Relaxed structures from a DFT study of the reaction Ru(EtCp)2* → Ru(cyclo[C(CHCH3)CHCHCHCH])(EtCp)* + H* on Ru(0001) precovered with 5.0 H per nm²

They can include metastable forms and reference structures, such as a clean host or a free molecule. Learned potentials proposed many of the starting structures, and made any amorphous part.

A slab (H8Ru100), relaxed in rev-vdW-DF2 with the first 50 atoms held:
108
Lattice="13.5531 0 0 -6.7765 11.7373 0 0 0 27.5" pbc="T T F"
Ru 0 1.565 6
Ru 2.711 1.565 6
Ru 5.421 1.565 6
Ru 8.132 1.565 6
Ru 10.842 1.565 6
Ru -1.355 3.912 6
Ru 1.355 3.912 6
Ru 4.066 3.912 6
Ru 6.777 3.912 6
Ru 9.487 3.912 6
Ru -2.711 6.26 6
Ru 0 6.26 6
Ru 2.711 6.26 6
Ru 5.421 6.26 6
Ru 8.132 6.26 6
Ru -4.066 8.607 6
Ru -1.355 8.607 6
Ru 1.355 8.607 6
Ru 4.066 8.607 6
Ru 6.776 8.607 6
Ru -5.421 10.955 6
Ru -2.711 10.955 6
Ru 0 10.955 6
Ru 2.711 10.955 6
Ru 5.421 10.955 6
Ru 1.355 0.782 8.138
Ru 4.066 0.782 8.138
Ru 6.777 0.782 8.138
Ru 9.487 0.782 8.138
Ru 12.198 0.782 8.138
Ru 0 3.13 8.138
Ru 2.711 3.13 8.138
Ru 5.421 3.13 8.138
Ru 8.132 3.13 8.138
Ru 10.843 3.13 8.138
Ru -1.355 5.477 8.138
Ru 1.355 5.477 8.138
Ru 4.066 5.477 8.138
Ru 6.777 5.477 8.138
Ru 9.487 5.477 8.138
Ru -2.711 7.825 8.138
Ru 0 7.825 8.138
Ru 2.711 7.825 8.138
Ru 5.421 7.825 8.138
Ru 8.132 7.825 8.138
Ru -4.066 10.172 8.138
Ru -1.355 10.172 8.138
Ru 1.355 10.172 8.138
Ru 4.066 10.172 8.138
Ru 6.777 10.172 8.138
Ru -0.004 1.569 10.267
Ru 2.711 1.562 10.266
Ru 5.428 1.569 10.262
Ru 8.131 1.566 10.274
Ru 10.841 1.567 10.273
Ru -1.356 3.913 10.275
Ru 1.362 3.913 10.263
Ru 4.066 3.908 10.272
Ru 6.777 3.91 10.274
Ru 9.482 3.91 10.259
Ru -2.711 6.26 10.271
Ru -0.002 6.26 10.266
Ru 2.712 6.258 10.28
Ru 5.424 6.26 10.273
Ru 8.131 6.258 10.275
Ru -4.066 8.6 10.268
Ru -1.357 8.613 10.256
Ru 1.354 8.605 10.267
Ru 4.067 8.606 10.27
Ru 6.777 8.611 10.253
Ru 5.422 10.949 10.266
Ru -5.421 10.954 10.277
Ru -2.707 10.957 10.275
Ru -0.002 10.954 10.267
Ru 2.709 10.957 10.27
Ru 1.364 0.795 12.347
Ru 4.088 0.79 12.348
Ru 6.777 0.772 12.331
Ru 9.465 0.786 12.334
Ru 0.003 3.134 12.349
Ru 5.437 3.125 12.335
Ru 8.127 3.13 12.334
Ru 10.832 3.138 12.348
Ru -1.353 5.462 12.335
Ru 6.784 5.457 12.337
Ru 5.436 7.818 12.348
Ru 8.115 7.835 12.346
Ru -4.08 10.175 12.346
Ru 1.373 10.19 12.329
Ru 12.2 0.782 12.373
Ru 2.711 3.12 12.351
Ru 1.321 5.463 12.373
Ru 4.101 5.456 12.379
Ru 9.491 5.464 12.35
Ru -2.708 7.82 12.376
Ru 0.001 7.822 12.368
Ru 2.714 7.861 12.371
Ru -1.345 10.189 12.359
Ru 4.044 10.175 12.361
Ru 6.782 10.156 12.357
H 2.718 0.007 13.425
H 12.196 2.344 13.434
H 2.708 4.658 13.418
H 9.476 7.044 13.426
H 1.326 7.06 13.433
H 4.111 7.059 13.422
H -1.354 8.622 13.439
H 5.412 10.952 13.431
